Relaxed structures: I4/mmm TiAl3(112) on Fm-3m SrO(100)

1 cell of TiAl3(112) on 2 of SrO(100), with [1-10] along [001]; the film is strained by +1.9% and −4.6% in the plane and +0.0% along its normal. The learned potential PET-MAD placed the film on the substrate, for up to three pairs of terminations. DFT then relaxed up to 6 Å on each side of the interface, with the rest of the substrate held and the rest of the film rigid, and the same atoms of each slab alone.

The interface (18 Al, 14 O, 14 Sr and 6 Ti atoms), relaxed in r2SCAN+rVV10:
52
Lattice="3.6408 3.6408 0 -3.6408 3.6408 0 0 0 43.2" pbc="T T F"
Sr 0 0 6.647
Sr 0 3.641 6.647
O -1.822 5.457 6.717
O 1.819 5.457 6.717
O -0.001 0.001 9.198
Sr -1.82 1.822 9.197
Sr 1.821 1.822 9.197
O -0.001 3.642 9.198
Sr 0 0 11.778
O -1.82 1.82 11.778
O 1.82 1.82 11.778
Sr 0 3.641 11.778
O 0 0 14.353
Sr -1.82 1.82 14.353
Sr 1.82 1.82 14.353
O 0 3.641 14.353
Sr 0 0 16.927
O -1.82 1.82 16.927
O 1.82 1.82 16.927
Sr 0 3.641 16.927
Sr 1.819 1.822 19.45
O -0.002 0.001 19.518
Sr -1.822 1.822 19.495
O -0.001 3.642 19.514
O 1.817 5.462 21.834
Sr -0.006 3.646 22.165
Sr 3.635 3.645 22.198
O 1.819 1.819 22.705
Ti 1.785 1.851 24.667
Al -0.904 2.73 25.213
Al 0.904 4.54 25.215
Al 0.052 7.225 25.297
Al 0.782 2.853 27.409
Al -1.962 3.783 27.48
Ti 2.558 4.718 27.492
Al -0.149 5.597 27.481
Al 0.627 1.188 29.751
Al 2.45 3.012 29.752
Ti -0.283 3.917 29.752
Al 1.536 5.736 29.751
Al -0.408 2.229 32.033
Al 1.41 4.046 32.033
Al -1.322 4.953 32.033
Ti 0.5 6.774 32.033
Al -1.445 3.254 34.313
Al 3.137 4.139 34.281
Al 0.381 5.082 34.313
Ti 1.282 2.353 34.352
Ti 2.115 5.16 36.519
Al 0.139 3.495 36.633
Al -2.504 4.279 36.603
Al -0.648 6.136 36.603

The strained slab of I4/mmm TiAl3(112) alone (18 Al and 6 Ti atoms), relaxed in r2SCAN+rVV10:
24
Lattice="3.6408 3.6408 0 -3.6408 3.6408 0 0 0 25.6" pbc="T T F"
Al 0.042 7.234 6.941
Al -0.935 2.798 7.056
Al 0.838 4.572 7.056
Ti 1.735 1.901 7.191
Ti 2.578 4.7 9.309
Al 0.72 2.917 9.405
Al -1.988 3.807 9.366
Al -0.172 5.624 9.366
Al 0.633 1.185 11.659
Al 2.456 3.008 11.66
Ti -0.277 3.913 11.66
Al 1.541 5.732 11.659
Al -0.402 2.225 13.941
Al 1.416 4.042 13.941
Al -1.316 4.949 13.941
Ti 0.506 6.771 13.941
Al -1.439 3.251 16.221
Al 3.143 4.135 16.189
Al 0.387 5.078 16.221
Ti 1.288 2.35 16.26
Ti 2.121 5.156 18.427
Al 0.145 3.491 18.541
Al -2.498 4.275 18.511
Al -0.642 6.133 18.511
